Relaxed structures from a DFT study of these cases:
- perovskite SrTiO3 with 2 La for Sr and 2 Sc for Ti in 8 formula units; one quasi-random cell, stress-free
- perovskite LaScO3; stress-free

They can include metastable forms, forms that only their symmetry keeps from distorting, and reference structures, such as a clean host or a free molecule. Many lattices were held, and may come from another functional. Learned potentials proposed many of the starting structures, and made any amorphous part.

A crystal, started in the perovskite structure (2 La, 24 O, 2 Sc, 6 Sr and 6 Ti atoms), loosely relaxed in PBEsol with the lattice free:
40
Lattice="7.8447 0.0013 -0.0012 0.0013 7.8606 -0.0304 -0.0012 -0.0304 7.8639" pbc="T T T"
La 0.024 0.065 0.01
O 1.583 1.99 0.047
O 6.203 2.003 0.047
O 5.719 5.841 -0.021
O 3.897 2.078 1.587
O 7.834 6.083 1.746
O 5.711 7.841 1.757
O 2.117 7.85 1.756
Ti 2.042 1.973 1.921
Ti 2.016 5.876 1.88
Ti 5.93 5.898 1.885
Ti 5.964 1.99 1.953
O 6.024 3.947 2.011
O 1.814 3.951 1.982
O 3.912 5.78 2.041
O 7.818 1.77 2.194
O 2.248 1.869 3.796
O 5.548 1.859 3.797
Sr 3.95 3.909 3.814
Sr 3.943 7.825 3.799
Sr 0.053 3.968 3.876
O 1.832 6.002 3.873
O 6.001 6.008 3.876
Sr 0.025 0.027 3.983
O 7.835 2.21 5.546
Sc 1.956 1.965 5.847
Sc 5.88 1.97 5.84
O 2.246 4.016 5.789
O 5.552 4.017 5.783
Ti 2.027 5.886 5.79
Ti 5.958 5.859 5.799
O 3.897 6.24 5.777
O 7.821 5.617 5.972
O 1.617 7.77 6.013
O 6.17 7.77 6.043
O 3.911 1.62 6.263
Sr 0.023 3.91 7.817
Sr 3.948 3.907 7.752
O 2.103 5.834 7.834
La 3.971 7.794 7.787

A crystal, started in the perovskite structure (LaScSr3Ti3O12), relaxed in PBEsol with the lattice free:
{"group": "Cc", "cell": {"a": 11.115, "b": 11.112, "c": 7.875, "beta": 90.15}, "sites": [["La", "4a", 0.0086, 0.0015, 0.5092], ["O", "4a", 0.0118, 0.2245, 0.4927], ["O", "4a", 0.0966, 0.1098, 0.7753], ["O", "4a", 0.1121, 0.3864, 0.2539], ["O", "4a", 0.124, 0.1375, 0.2025], ["O", "4a", 0.136, 0.3621, 0.7392], ["O", "4a", 0.2316, 0.0349, 0.495], ["O", "4a", 0.2494, 0.4924, 0.9946], ["O", "4a", 0.3589, 0.3648, 0.2509], ["O", "4a", 0.3659, 0.1443, 0.7743], ["O", "4a", 0.3869, 0.3924, 0.735], ["O", "4a", 0.3894, 0.1201, 0.2091], ["O", "4a", 0.4858, 0.2315, 0.4922], ["Sc", "4a", 0.2517, 0.0001, 0.2465], ["Sr", "4a", 0.004, 0.4997, 0.9965], ["Sr", "4a", 0.2533, 0.2539, 0.0017], ["Sr", "4a", 0.2534, 0.2547, 0.5039], ["Ti", "4a", 0.0023, 0.2558, 0.7562], ["Ti", "4a", 0.0033, 0.2535, 0.2543], ["Ti", "4a", 0.2549, 0.4977, 0.2541]]}

A crystal, started in the perovskite structure (LaScSr3Ti3O12), relaxed in r2SCAN+rVV10 with the lattice free:
{"group": "Cc", "cell": {"a": 11.137, "b": 11.142, "c": 7.884, "beta": 90.17}, "sites": [["La", "4a", 0.0075, 0.0011, 0.5071], ["O", "4a", 0.0112, 0.225, 0.4931], ["O", "4a", 0.0993, 0.1122, 0.7756], ["O", "4a", 0.1138, 0.385, 0.2543], ["O", "4a", 0.1231, 0.1365, 0.2055], ["O", "4a", 0.1347, 0.3637, 0.7388], ["O", "4a", 0.2338, 0.0337, 0.4955], ["O", "4a", 0.2497, 0.492, 0.9945], ["O", "4a", 0.3609, 0.3669, 0.2518], ["O", "4a", 0.368, 0.1425, 0.7746], ["O", "4a", 0.3853, 0.3906, 0.7351], ["O", "4a", 0.3884, 0.1217, 0.2111], ["O", "4a", 0.4867, 0.232, 0.4927], ["Sc", "4a", 0.2517, 0.0001, 0.2466], ["Sr", "4a", 0.0024, 0.4998, 0.9962], ["Sr", "4a", 0.2522, 0.2533, 0.0009], ["Sr", "4a", 0.2526, 0.2543, 0.5021], ["Ti", "4a", 0.002, 0.2557, 0.7552], ["Ti", "4a", 0.0028, 0.2535, 0.2535], ["Ti", "4a", 0.2538, 0.498, 0.2532]]}

A crystal, started in the perovskite structure (LaScSr3Ti3O12), relaxed in LDA with the lattice free:
{"group": "Cc", "cell": {"a": 11.005, "b": 11.015, "c": 7.79, "beta": 90.28}, "sites": [["La", "4a", 0.0072, 0.0018, 0.5082], ["O", "4a", 0.0129, 0.2253, 0.4945], ["O", "4a", 0.0975, 0.1101, 0.7768], ["O", "4a", 0.1125, 0.387, 0.2536], ["O", "4a", 0.1251, 0.1379, 0.2031], ["O", "4a", 0.1373, 0.3622, 0.741], ["O", "4a", 0.2317, 0.036, 0.4954], ["O", "4a", 0.2502, 0.4934, 0.996], ["O", "4a", 0.3599, 0.3644, 0.2506], ["O", "4a", 0.3659, 0.1441, 0.7764], ["O", "4a", 0.3881, 0.3922, 0.7375], ["O", "4a", 0.3903, 0.119, 0.2092], ["O", "4a", 0.4853, 0.2316, 0.4936], ["Sc", "4a", 0.2516, 0, 0.7466], ["Sr", "4a", 0.0025, 0.4992, 0.9938], ["Sr", "4a", 0.2523, 0.2541, 0.0008], ["Sr", "4a", 0.2524, 0.2551, 0.5021], ["Ti", "4a", 0.0016, 0.2549, 0.754], ["Ti", "4a", 0.0025, 0.2529, 0.2523], ["Ti", "4a", 0.253, 0.498, 0.2516]]}
